Relaxed structures from a DFT study of SiH2(NHtBu)2 adsorbed on fluorinated monoclinic ZrO2(-111), with 18.0 F per nm²

They can include metastable forms and reference structures, such as a clean host or a free molecule. Learned potentials proposed many of the starting structures, and made any amorphous part.

A slab (C8F48H22N2O48SiZr36), relaxed in r2SCAN+rVV10 with the first 48 atoms held:
165
Lattice="11.9703 0 0 -4.9808 11.1149 0 0 0 35" pbc="T T F"
F 9.416 1.998 5.005
F 3.769 5.708 5.004
F -1.879 9.416 5
F 6.556 1.361 5.582
F 0.907 5.067 5.582
F 7.224 8.771 5.582
F 2.499 2.95 5.812
F 8.819 6.657 5.812
F 3.168 10.36 5.813
F -0.054 2.424 5.918
F 6.268 6.127 5.92
F 0.618 9.832 5.919
F 1.662 0.015 6.116
F 7.983 3.722 6.116
F 2.332 7.427 6.116
F 10.669 0.321 6.457
F 5.018 4.027 6.457
F -0.633 7.733 6.457
Zr 9.733 2.516 6.792
Zr 4.082 6.221 6.792
Zr -1.568 9.925 6.79
O 4.276 0.652 6.855
O -1.375 4.358 6.854
O 4.945 8.062 6.856
Zr 6.382 0.217 7.083
Zr 0.731 3.923 7.081
Zr 7.05 7.628 7.082
Zr 3.832 2.529 7.253
Zr -1.818 6.235 7.253
Zr 4.502 9.94 7.253
F 8.421 0.907 7.529
F 2.77 4.612 7.528
F -2.88 8.319 7.529
Zr 0.495 0.382 7.725
Zr 6.815 4.087 7.724
Zr 1.165 7.793 7.724
F 1.828 2.098 7.913
F 8.149 5.802 7.914
F 2.499 9.507 7.915
O 5.924 2.207 7.965
O 0.273 5.912 7.965
O 6.593 9.617 7.966
O -0.662 2.122 8.224
O 5.658 5.827 8.225
O 0.008 9.533 8.225
O 8.57 3.279 8.473
O 2.92 6.984 8.473
O -2.73 10.69 8.473
O 3.849 2.965 9.208
O -1.798 6.667 9.202
O 4.524 10.38 9.193
O 6.652 0.245 9.517
O 1.016 3.952 9.54
O 7.329 7.651 9.515
O 0.225 0.292 9.841
O 6.542 3.995 9.843
O 0.899 7.695 9.841
Zr 5.549 2.027 10.149
Zr -0.105 5.734 10.149
Zr 6.233 9.428 10.123
O 4.253 0.458 10.323
Zr -0.276 2.373 10.347
O -1.403 4.169 10.306
Zr 6.041 6.072 10.333
O 4.915 7.875 10.29
Zr 0.384 9.773 10.326
Zr 8.609 3.54 10.542
Zr 2.965 7.249 10.528
O -1.583 9.147 10.541
Zr -2.697 10.945 10.54
O 9.733 1.738 10.578
O 4.07 5.442 10.57
Zr 8.426 0.177 10.739
Zr 2.791 3.865 10.775
Zr -2.859 7.585 10.762
O 1.785 1.9 11.049
O 8.106 5.611 11.027
O 2.444 9.32 11.027
O 7.33 1.96 11.367
O 1.675 5.665 11.405
O -3.986 9.365 11.371
O 4.464 2.908 11.717
O -1.149 6.657 11.701
O 5.139 10.327 11.671
O -0.214 2.703 12.407
O 6.082 6.384 12.386
O 0.393 9.974 12.403
O 2.633 0.029 12.642
O 3.306 7.494 12.65
O 8.963 3.781 12.668
F 0.146 0.133 12.948
O -3.255 7.409 12.911
O 3.071 11.095 12.887
O 2.415 3.674 12.959
F 6.494 3.83 12.952
Zr 7.819 5.541 13.122
Zr 2.166 9.231 13.136
Zr 1.517 1.802 13.151
F 0.842 7.474 13.192
F 5.614 1.237 13.347
F 6.214 8.711 13.363
F -0.103 5.088 13.479
Zr 5.144 10.775 13.616
Zr 4.546 3.359 13.714
Zr 2.048 5.681 13.664
Zr -1.215 7.093 13.718
Zr 7.648 1.979 13.765
Zr -3.707 9.428 13.765
O 9.76 1.558 13.927
O 4.111 5.275 13.872
O -1.635 9.005 14.024
Zr -1.397 3.422 14.11
Zr 4.917 7.124 14.111
Zr -0.737 10.802 14.088
F 3.363 1.758 14.316
F -2.417 5.551 14.435
F 3.961 9.267 14.426
F 6.645 5.877 14.746
F 0.359 2.22 14.76
F 1.043 9.668 14.762
F -2.981 10.946 14.947
F 6.022 2.861 15.03
F 8.488 3.392 15.014
F 2.801 7.116 14.972
F 6.472 10.383 15.067
F 7.587 0.791 15.27
F 1.649 4.761 15.286
F 8.089 8.276 15.274
F -0.259 6.889 15.372
H 3.801 3.655 15.672
F 4.54 0.189 15.904
F -1.07 3.889 15.919
F 5.247 7.587 15.913
H 1.456 2.903 16.653
H 6.98 4.232 16.857
H 0.217 0.723 17.055
N 2.195 2.514 17.225
Si 3.615 3.442 17.204
H 5.108 1.712 17.585
H 7.51 1.913 17.634
H -2.475 10.986 17.63
H 3.568 4.85 17.666
H -0.399 2.22 17.786
H 5.883 5.278 17.777
N 4.953 2.669 17.875
C 6.643 4.497 17.857
C 0.212 1.331 17.961
C 1.637 1.718 18.349
H 7.491 4.92 18.401
C 2.463 0.449 18.554
C 7.202 2.198 18.642
C 6.11 3.262 18.588
H -0.25 0.748 18.76
H 3.482 0.689 18.861
H 6.846 1.305 19.163
H 8.076 2.577 19.174
H -2.97 10.947 19.334
H 1.028 3.456 19.497
C 1.62 2.548 19.635
H 2.635 2.835 19.92
C 5.678 3.646 20.005
H 4.882 4.393 19.974
H 1.191 1.977 20.462
H 5.307 2.77 20.541
H 6.515 4.068 20.564

A slab (C8F48H22N2O48SiZr36), relaxed in r2SCAN+rVV10 with the first 48 atoms held:
165
Lattice="11.9703 0 0 -4.9808 11.1149 0 0 0 35" pbc="T T F"
F 9.416 1.998 5.005
F 3.769 5.708 5.004
F -1.879 9.416 5
F 6.556 1.361 5.582
F 0.907 5.067 5.582
F 7.224 8.771 5.582
F 2.499 2.95 5.812
F 8.819 6.657 5.812
F 3.168 10.36 5.813
F -0.054 2.424 5.918
F 6.268 6.127 5.92
F 0.618 9.832 5.919
F 1.662 0.015 6.116
F 7.983 3.722 6.116
F 2.332 7.427 6.116
F 10.669 0.321 6.457
F 5.018 4.027 6.457
F -0.633 7.733 6.457
Zr 9.733 2.516 6.792
Zr 4.082 6.221 6.792
Zr -1.568 9.925 6.79
O 4.276 0.652 6.855
O -1.375 4.358 6.854
O 4.945 8.062 6.856
Zr 6.382 0.217 7.083
Zr 0.731 3.923 7.081
Zr 7.05 7.628 7.082
Zr 3.832 2.529 7.253
Zr -1.818 6.235 7.253
Zr 4.502 9.94 7.253
F 8.421 0.907 7.529
F 2.77 4.612 7.528
F -2.88 8.319 7.529
Zr 0.495 0.382 7.725
Zr 6.815 4.087 7.724
Zr 1.165 7.793 7.724
F 1.828 2.098 7.913
F 8.149 5.802 7.914
F 2.499 9.507 7.915
O 5.924 2.207 7.965
O 0.273 5.912 7.965
O 6.593 9.617 7.966
O -0.662 2.122 8.224
O 5.658 5.827 8.225
O 0.008 9.533 8.225
O 8.57 3.279 8.473
O 2.92 6.984 8.473
O -2.73 10.69 8.473
O 3.852 2.96 9.203
O -1.795 6.674 9.193
O 4.519 10.373 9.209
O 6.666 0.248 9.538
O 1.009 3.948 9.518
O 7.321 7.655 9.516
O 0.221 0.29 9.843
O 6.548 3.988 9.842
O 0.894 7.7 9.841
Zr -0.088 5.723 10.124
Zr 6.22 9.436 10.148
Zr 5.545 2.03 10.15
O 4.247 0.465 10.307
Zr -0.281 2.367 10.333
O -1.406 4.17 10.293
Zr 6.033 6.066 10.325
O 4.922 7.869 10.324
Zr 0.393 9.783 10.346
Zr 8.615 3.542 10.53
O 4.063 5.444 10.536
Zr 2.953 7.243 10.541
Zr -2.691 10.949 10.541
O 9.718 1.735 10.566
O -1.569 9.148 10.575
Zr -2.875 7.587 10.735
Zr 8.439 0.159 10.772
Zr 2.792 3.88 10.764
O 1.786 1.905 11.025
O 8.095 5.613 11.023
O 2.451 9.312 11.046
O 7.323 1.959 11.408
O 1.665 5.661 11.377
O -3.974 9.371 11.368
O 4.505 2.957 11.704
O -1.183 6.623 11.672
O 5.138 10.321 11.721
O -0.245 2.668 12.384
O 6.034 6.251 12.399
O 0.452 10.114 12.406
O 3.307 7.457 12.644
O 2.638 0.071 12.667
O 8.95 3.785 12.658
O 2.39 3.698 12.91
O -3.255 7.388 12.877
F 0.811 7.54 12.946
F 0.167 0.116 12.98
O 3.087 11.077 12.952
Zr 1.495 1.83 13.116
Zr 7.809 5.526 13.128
F 6.495 3.761 13.227
Zr 2.175 9.215 13.153
F 6.261 8.63 13.334
F -0.116 5 13.358
F 5.539 1.382 13.487
Zr -1.183 7.066 13.619
Zr 7.699 1.965 13.669
Zr 4.428 3.384 13.724
Zr 5.202 10.759 13.713
Zr 1.932 5.717 13.76
Zr -3.658 9.376 13.756
O 9.764 1.556 13.867
O -1.548 8.967 13.925
O 4.006 5.298 14.011
Zr -1.405 3.411 14.124
Zr 4.901 7.095 14.096
Zr -0.734 10.829 14.118
F 3.224 1.841 14.435
F -2.377 5.564 14.422
F 4.009 9.186 14.365
F 0.332 2.192 14.741
F 6.69 5.976 14.758
F 1.015 9.624 14.758
F 2.66 7.233 14.941
F 8.483 3.375 14.996
F 6.678 10.205 15.03
F -2.848 10.806 15.009
F 0.15 6.674 15.063
F 7.3 1.02 15.267
F 1.77 4.566 15.273
F 8.263 8.184 15.258
F 5.362 3.182 15.392
H 4.549 11.054 15.771
F 4.539 0.164 15.931
F -1.041 3.962 15.895
F 5.15 7.551 15.927
H 0.017 0.357 16.651
H 2.428 8.751 16.815
H 1.949 10.415 17.207
Si 9.747 0.213 17.28
N 11.339 0.803 17.284
H 1.905 1.639 17.279
H 0.843 3.06 17.254
H 8.729 1.232 17.588
C 2.115 9.417 17.619
C 1.227 2.254 17.879
H 1.156 9.058 18.003
H 5.147 9.183 18.078
N 4.469 9.926 18.186
C 0.085 1.404 18.432
H 3.721 7.363 18.438
H -1.315 3.05 18.573
H 1.809 2.686 18.695
C 3.174 9.438 18.72
H -3.652 10.775 18.768
C -0.885 2.281 19.216
C 3.399 8.024 19.246
C 0.648 0.301 19.334
H 7.56 0.262 19.503
H 10.272 1.688 19.648
H 2.476 7.623 19.666
H 6.83 10.796 19.73
C 2.73 10.356 19.86
H -0.363 2.767 20.041
H 4.162 8.02 20.028
H 1.203 0.729 20.172
H 1.787 10.008 20.285
H 3.484 10.375 20.649

A slab (C8F48H22N2O48SiZr36), relaxed in r2SCAN+rVV10 with the first 48 atoms held:
165
Lattice="11.9703 0 0 -4.9808 11.1149 0 0 0 35" pbc="T T F"
F 9.416 1.998 5.005
F 3.769 5.708 5.004
F -1.879 9.416 5
F 6.556 1.361 5.582
F 0.907 5.067 5.582
F 7.224 8.771 5.582
F 2.499 2.95 5.812
F 8.819 6.657 5.812
F 3.168 10.36 5.813
F -0.054 2.424 5.918
F 6.268 6.127 5.92
F 0.618 9.832 5.919
F 1.662 0.015 6.116
F 7.983 3.722 6.116
F 2.332 7.427 6.116
F 10.669 0.321 6.457
F 5.018 4.027 6.457
F -0.633 7.733 6.457
Zr 9.733 2.516 6.792
Zr 4.082 6.221 6.792
Zr -1.568 9.925 6.79
O 4.276 0.652 6.855
O -1.375 4.358 6.854
O 4.945 8.062 6.856
Zr 6.382 0.217 7.083
Zr 0.731 3.923 7.081
Zr 7.05 7.628 7.082
Zr 3.832 2.529 7.253
Zr -1.818 6.235 7.253
Zr 4.502 9.94 7.253
F 8.421 0.907 7.529
F 2.77 4.612 7.528
F -2.88 8.319 7.529
Zr 0.495 0.382 7.725
Zr 6.815 4.087 7.724
Zr 1.165 7.793 7.724
F 1.828 2.098 7.913
F 8.149 5.802 7.914
F 2.499 9.507 7.915
O 5.924 2.207 7.965
O 0.273 5.912 7.965
O 6.593 9.617 7.966
O -0.662 2.122 8.224
O 5.658 5.827 8.225
O 0.008 9.533 8.225
O 8.57 3.279 8.473
O 2.92 6.984 8.473
O -2.73 10.69 8.473
O 3.852 2.961 9.201
O -1.796 6.675 9.193
O 4.52 10.373 9.21
O 6.665 0.248 9.536
O 1.009 3.947 9.515
O 7.321 7.657 9.518
O 0.221 0.289 9.843
O 6.547 3.988 9.841
O 0.894 7.702 9.84
Zr 5.546 2.027 10.145
Zr -0.088 5.724 10.122
Zr 6.219 9.437 10.151
O 4.246 0.464 10.305
Zr -0.281 2.366 10.331
O -1.404 4.169 10.287
Zr 6.035 6.067 10.328
O 4.922 7.87 10.325
Zr 0.392 9.782 10.345
Zr 8.614 3.544 10.528
O 4.066 5.443 10.542
Zr 2.953 7.243 10.541
Zr -2.692 10.95 10.543
O 9.719 1.736 10.565
O -1.571 9.148 10.576
Zr -2.876 7.585 10.739
Zr 8.44 0.161 10.774
Zr 2.787 3.881 10.76
O 1.781 1.906 11.028
O 8.095 5.612 11.025
O 2.452 9.314 11.044
O 7.323 1.957 11.403
O 1.666 5.662 11.373
O -3.973 9.371 11.371
O 4.492 2.947 11.697
O -1.18 6.623 11.67
O 5.14 10.329 11.729
O -0.248 2.665 12.387
O 6.045 6.267 12.4
O 0.449 10.108 12.406
O 8.967 3.786 12.641
O 3.308 7.459 12.644
O 2.642 0.078 12.668
O 2.388 3.699 12.907
O -3.252 7.385 12.882
F 0.819 7.539 12.946
F 0.167 0.12 12.974
O 3.086 11.085 12.95
Zr 1.497 1.83 13.124
F 6.486 3.767 13.146
Zr 7.815 5.518 13.138
Zr 2.178 9.22 13.15
F 6.263 8.641 13.337
F -0.106 5.001 13.352
F 5.537 1.371 13.465
Zr -1.174 7.068 13.614
Zr 7.673 1.973 13.672
Zr 4.435 3.383 13.703
Zr 5.204 10.771 13.723
Zr 1.937 5.715 13.768
Zr -3.659 9.376 13.761
O 9.741 1.565 13.905
O -1.546 8.965 13.925
O 4.013 5.292 14.009
Zr -1.408 3.415 14.096
Zr 4.907 7.095 14.082
Zr -0.733 10.825 14.121
F 3.233 1.85 14.44
F -2.36 5.564 14.419
F 4.009 9.195 14.359
F 0.317 2.176 14.741
F 6.684 5.951 14.758
F 1.02 9.621 14.76
F 8.405 3.444 14.945
F 2.677 7.224 14.946
F 6.687 10.224 15.03
F -2.827 10.8 15.009
F 0.16 6.67 15.061
F 7.299 1.002 15.266
F 5.448 3.159 15.33
F 1.77 4.556 15.275
F 8.258 8.185 15.262
H 4.578 11.005 15.835
F 4.556 0.172 15.932
F -1.062 3.929 15.885
F 5.188 7.579 15.897
H 2.664 8.989 16.766
H 9.209 2.02 16.901
H 1.176 2.329 17.097
H 6.763 10.814 17.149
Si 9.602 0.632 17.195
H 1.927 0.773 17.492
N 11.241 0.463 17.576
H 1.254 9.703 17.558
C 2.16 9.115 17.724
C 1.388 1.629 17.906
H 4.89 8.901 17.903
H 7.532 0.607 18.135
H 1.872 8.124 18.084
N 8.381 0.057 18.224
H -0.882 3.098 18.26
C 0.087 1.181 18.576
H 2.042 2.121 18.629
C 3.091 9.815 18.715
C 4.38 9.017 18.861
C -0.682 2.4 19.074
H 4.151 8.014 19.227
H -4.096 10.451 19.398
H 10.339 2.106 19.533
H 5.062 9.496 19.564
C 0.402 0.251 19.749
H -0.094 2.919 19.832
H 1.481 10.529 19.983
C 2.404 9.95 20.074
H 6.477 11.09 20.277
H 1.074 0.739 20.459
H 2.147 8.968 20.474
H 3.058 10.458 20.784

A slab (C8F48H22N2O48SiZr36), relaxed in r2SCAN+rVV10 with the first 48 atoms held:
165
Lattice="11.9703 0 0 -4.9808 11.1149 0 0 0 35" pbc="T T F"
F 9.416 1.998 5.005
F 3.769 5.708 5.004
F -1.879 9.416 5
F 6.556 1.361 5.582
F 0.907 5.067 5.582
F 7.224 8.771 5.582
F 2.499 2.95 5.812
F 8.819 6.657 5.812
F 3.168 10.36 5.813
F -0.054 2.424 5.918
F 6.268 6.127 5.92
F 0.618 9.832 5.919
F 1.662 0.015 6.116
F 7.983 3.722 6.116
F 2.332 7.427 6.116
F 10.669 0.321 6.457
F 5.018 4.027 6.457
F -0.633 7.733 6.457
Zr 9.733 2.516 6.792
Zr 4.082 6.221 6.792
Zr -1.568 9.925 6.79
O 4.276 0.652 6.855
O -1.375 4.358 6.854
O 4.945 8.062 6.856
Zr 6.382 0.217 7.083
Zr 0.731 3.923 7.081
Zr 7.05 7.628 7.082
Zr 3.832 2.529 7.253
Zr -1.818 6.235 7.253
Zr 4.502 9.94 7.253
F 8.421 0.907 7.529
F 2.77 4.612 7.528
F -2.88 8.319 7.529
Zr 0.495 0.382 7.725
Zr 6.815 4.087 7.724
Zr 1.165 7.793 7.724
F 1.828 2.098 7.913
F 8.149 5.802 7.914
F 2.499 9.507 7.915
O 5.924 2.207 7.965
O 0.273 5.912 7.965
O 6.593 9.617 7.966
O -0.662 2.122 8.224
O 5.658 5.827 8.225
O 0.008 9.533 8.225
O 8.57 3.279 8.473
O 2.92 6.984 8.473
O -2.73 10.69 8.473
O 3.852 2.961 9.201
O -1.796 6.674 9.193
O 4.52 10.374 9.21
O 6.666 0.248 9.539
O 1.008 3.947 9.516
O 7.322 7.655 9.516
O 0.222 0.291 9.843
O 6.549 3.989 9.841
O 0.894 7.702 9.84
Zr 5.545 2.03 10.148
Zr -0.087 5.723 10.123
Zr 6.221 9.436 10.149
O 4.248 0.465 10.309
Zr -0.28 2.367 10.334
O -1.405 4.169 10.292
Zr 6.033 6.068 10.324
O 4.923 7.87 10.322
Zr 0.394 9.783 10.347
Zr 8.616 3.543 10.528
O 4.066 5.444 10.538
Zr 2.952 7.242 10.54
Zr -2.692 10.951 10.543
O 9.719 1.735 10.569
O -1.568 9.149 10.577
Zr -2.874 7.588 10.737
Zr 8.441 0.157 10.774
Zr 2.79 3.882 10.762
O 1.785 1.907 11.027
O 8.094 5.612 11.026
O 2.452 9.311 11.046
O 7.325 1.959 11.404
O 1.664 5.662 11.372
O -3.972 9.372 11.367
O 4.503 2.959 11.698
O -1.182 6.622 11.67
O 5.139 10.319 11.725
O -0.245 2.671 12.387
O 6.039 6.267 12.4
O 0.456 10.114 12.41
O 3.308 7.451 12.64
O 2.641 0.075 12.669
O 8.955 3.783 12.656
O 2.392 3.703 12.908
O -3.251 7.39 12.877
F 0.814 7.542 12.943
F 0.17 0.125 12.958
O 3.09 11.079 12.951
Zr 1.496 1.833 13.121
Zr 7.815 5.528 13.13
F 6.494 3.768 13.203
Zr 2.179 9.214 13.155
F -0.112 5.002 13.357
F 6.275 8.645 13.354
F 5.537 1.387 13.472
Zr -1.179 7.068 13.615
Zr 7.699 1.97 13.657
Zr 4.431 3.385 13.715
Zr 5.211 10.76 13.719
Zr 1.933 5.72 13.771
Zr -3.65 9.389 13.763
O 9.764 1.556 13.891
O -1.538 8.967 13.922
O 4.009 5.299 14.016
Zr -1.403 3.414 14.119
Zr 4.905 7.093 14.08
Zr -0.726 10.831 14.121
F 4.02 9.173 14.343
F 3.228 1.847 14.435
F -2.372 5.565 14.422
F 0.335 2.194 14.748
F 6.69 5.967 14.757
F 1.033 9.626 14.769
F 2.663 7.244 14.941
F 8.466 3.389 14.989
F 6.7 10.267 15.03
F -2.811 10.799 15.015
F 0.156 6.672 15.059
F 7.287 1.03 15.251
F 1.773 4.565 15.276
F 8.261 8.183 15.252
F 5.383 3.187 15.376
H 4.446 10.967 15.786
F 4.569 0.19 15.925
F -1.052 3.951 15.897
F 5.176 7.567 15.912
H 10.914 1.38 16.814
H 1.923 10.535 17.045
Si 9.928 0.333 17.176
H 5.411 9.168 17.218
H 6.223 1.839 17.333
H -3.759 10.039 17.635
H 7.655 8.366 17.727
N 5.51 9.986 17.806
N 8.74 1.163 18.037
H 8.808 2.172 17.994
C 2.092 10.468 18.119
C 7.8 9.281 18.304
H 2.849 9.708 18.321
C 6.403 1.746 18.402
H 1.157 10.147 18.582
C 7.489 0.71 18.684
H 6.695 2.724 18.797
H 5.468 1.456 18.884
C 6.473 9.754 18.901
H 0.137 0.708 19.042
H -3.44 9.078 19.092
H 5.713 7.758 19.261
C 6.691 11.048 19.678
C 5.906 8.675 19.824
H 10.736 0.311 20.094
C 7.717 0.592 20.194
H 4.965 9.005 20.268
H 3.49 10.948 20.407
H -4.586 10.871 20.502
H 8.059 1.544 20.607
H 6.608 8.44 20.627
H 6.792 0.31 20.702

A slab (C8F48H22N2O48SiZr36), relaxed in r2SCAN+rVV10 with the first 48 atoms held:
165
Lattice="11.9703 0 0 -4.9808 11.1149 0 0 0 35" pbc="T T F"
F 9.416 1.998 5.005
F 3.769 5.708 5.004
F -1.879 9.416 5
F 6.556 1.361 5.582
F 0.907 5.067 5.582
F 7.224 8.771 5.582
F 2.499 2.95 5.812
F 8.819 6.657 5.812
F 3.168 10.36 5.813
F -0.054 2.424 5.918
F 6.268 6.127 5.92
F 0.618 9.832 5.919
F 1.662 0.015 6.116
F 7.983 3.722 6.116
F 2.332 7.427 6.116
F 10.669 0.321 6.457
F 5.018 4.027 6.457
F -0.633 7.733 6.457
Zr 9.733 2.516 6.792
Zr 4.082 6.221 6.792
Zr -1.568 9.925 6.79
O 4.276 0.652 6.855
O -1.375 4.358 6.854
O 4.945 8.062 6.856
Zr 6.382 0.217 7.083
Zr 0.731 3.923 7.081
Zr 7.05 7.628 7.082
Zr 3.832 2.529 7.253
Zr -1.818 6.235 7.253
Zr 4.502 9.94 7.253
F 8.421 0.907 7.529
F 2.77 4.612 7.528
F -2.88 8.319 7.529
Zr 0.495 0.382 7.725
Zr 6.815 4.087 7.724
Zr 1.165 7.793 7.724
F 1.828 2.098 7.913
F 8.149 5.802 7.914
F 2.499 9.507 7.915
O 5.924 2.207 7.965
O 0.273 5.912 7.965
O 6.593 9.617 7.966
O -0.662 2.122 8.224
O 5.658 5.827 8.225
O 0.008 9.533 8.225
O 8.57 3.279 8.473
O 2.92 6.984 8.473
O -2.73 10.69 8.473
O 3.848 2.965 9.197
O -1.811 6.661 9.204
O 4.523 10.368 9.198
O 6.652 0.237 9.549
O 1 3.926 9.505
O 7.338 7.645 9.54
O 0.242 0.291 9.833
O 6.547 4.011 9.837
O 0.891 7.71 9.847
Zr -0.08 5.713 10.113
Zr 5.534 2.03 10.151
Zr 6.208 9.449 10.154
O 4.243 0.451 10.315
Zr -0.3 2.35 10.317
O -1.39 4.161 10.331
O 4.925 7.878 10.338
Zr 6.044 6.073 10.351
Zr 0.43 9.77 10.419
O 9.703 1.752 10.532
Zr 8.603 3.555 10.52
Zr 2.94 7.275 10.543
Zr -2.667 10.928 10.513
O 4.084 5.447 10.58
O -1.566 9.127 10.627
Zr 8.429 0.157 10.759
Zr 2.795 3.89 10.752
Zr -2.879 7.547 10.764
O 1.783 1.893 11.045
O 8.112 5.594 11.106
O 2.505 9.308 11.079
O 1.646 5.645 11.343
O 7.309 2.004 11.364
O -3.979 9.368 11.411
O 4.451 2.928 11.69
O -1.169 6.601 11.677
O 5.227 10.427 11.679
O -0.288 2.525 12.419
O 6.141 6.43 12.415
O 0.505 10.195 12.439
O 3.228 7.312 12.615
O 2.616 0.014 12.683
O 8.988 3.717 12.66
O 8.054 0.059 12.863
O 2.368 3.72 12.921
F 0.824 7.596 12.926
O -3.202 7.381 12.977
Zr 1.507 1.798 13.095
F 6.41 3.861 13.062
Zr 7.817 5.496 13.267
Zr 2.341 9.2 13.349
F -0.046 4.971 13.374
F 0.158 0.077 13.455
F 5.555 1.473 13.499
Zr 7.701 2.036 13.613
Zr -1.113 7.077 13.603
F 6.332 8.888 13.583
Zr -3.519 9.419 13.644
Zr 4.399 3.465 13.709
Zr 1.993 5.784 13.703
Zr 4.982 10.604 13.704
Zr 4.908 7.264 13.938
Zr -1.399 3.357 14.044
O 4.033 5.38 13.993
O -1.502 8.984 13.99
O 9.681 1.577 14.102
Zr -0.632 10.852 14.095
F 3.242 1.847 14.382
F -2.243 5.528 14.436
F 0.491 2.427 14.776
F 8.095 3.763 14.838
F 6.729 6.147 14.812
F 2.653 7.533 14.844
F 0.946 9.659 14.834
F 3.484 10.096 15.039
F 0.2 6.683 15.064
F -2.88 10.898 15.053
F 7.249 1.306 15.316
F 1.911 4.739 15.334
F 8.092 8.589 15.35
F 5.248 3.286 15.425
F 5.095 7.982 15.721
F 6.049 10.692 15.768
F 4.537 0.255 15.939
F -1.355 3.495 15.996
H 1.242 0.561 16.391
H 0.429 1.942 16.668
H 3.23 1.934 16.959
N 0.67 1.044 17.109
H 2.572 10.918 17.075
H 9.832 2.07 17.231
Si 11.072 0.123 17.312
H 7.435 2.286 17.412
H 2.135 3.267 17.397
N 9.863 1.178 17.717
C 2.624 2.36 17.76
H -2.117 10.757 17.818
H 3.598 9.905 18.103
C 2.944 10.784 18.089
H 6.276 10.068 18.165
C 1.614 1.348 18.285
C 7.757 2.143 18.444
C 8.658 0.92 18.569
H 3.302 2.641 18.567
C 2.297 0.041 18.661
H 2.098 10.574 18.747
H 8.276 3.043 18.784
H -3.397 10.405 19.005
H 6.867 2.009 19.061
H 0.232 2.803 19.109
C 0.792 1.921 19.427
H 3 0.233 19.473
H 0.088 1.192 19.831
C 9.109 0.746 20.02
H 4.787 10.995 20.128
H 1.468 2.217 20.23
H 9.639 1.635 20.371
H 8.244 0.584 20.665

The free adsorbate (C8H22N2Si), relaxed in r2SCAN+rVV10:
33
C8H22N2Si
Si -0.303 0.898 -1.14
H -0.174 1.348 -2.556
H -0.512 2.101 -0.294
C -3.77 -1.072 -0.46
C -2.283 -0.934 -0.135
C -1.647 -2.326 -0.03
C -2.113 -0.193 1.189
N -1.644 -0.158 -1.206
H -4.284 -1.652 0.309
H -4.238 -0.088 -0.528
H -3.909 -1.585 -1.415
H -0.588 -2.233 0.22
H -2.134 -2.927 0.742
H -1.732 -2.856 -0.981
H -2.582 -0.757 1.997
H -2.574 0.795 1.141
H -1.055 -0.072 1.434
H -1.986 -0.399 -2.124
C 2.796 1.902 -0.709
C 2.255 0.756 0.154
C 1.858 1.291 1.532
C 3.334 -0.309 0.319
N 1.084 0.12 -0.48
H 3.073 1.535 -1.7
H 2.04 2.681 -0.834
H 3.675 2.361 -0.251
H 1.058 2.027 1.449
H 1.507 0.474 2.166
H 2.71 1.769 2.019
H 3.646 -0.697 -0.655
H 2.961 -1.14 0.921
H 4.214 0.105 0.814
H 1.32 -0.764 -0.909
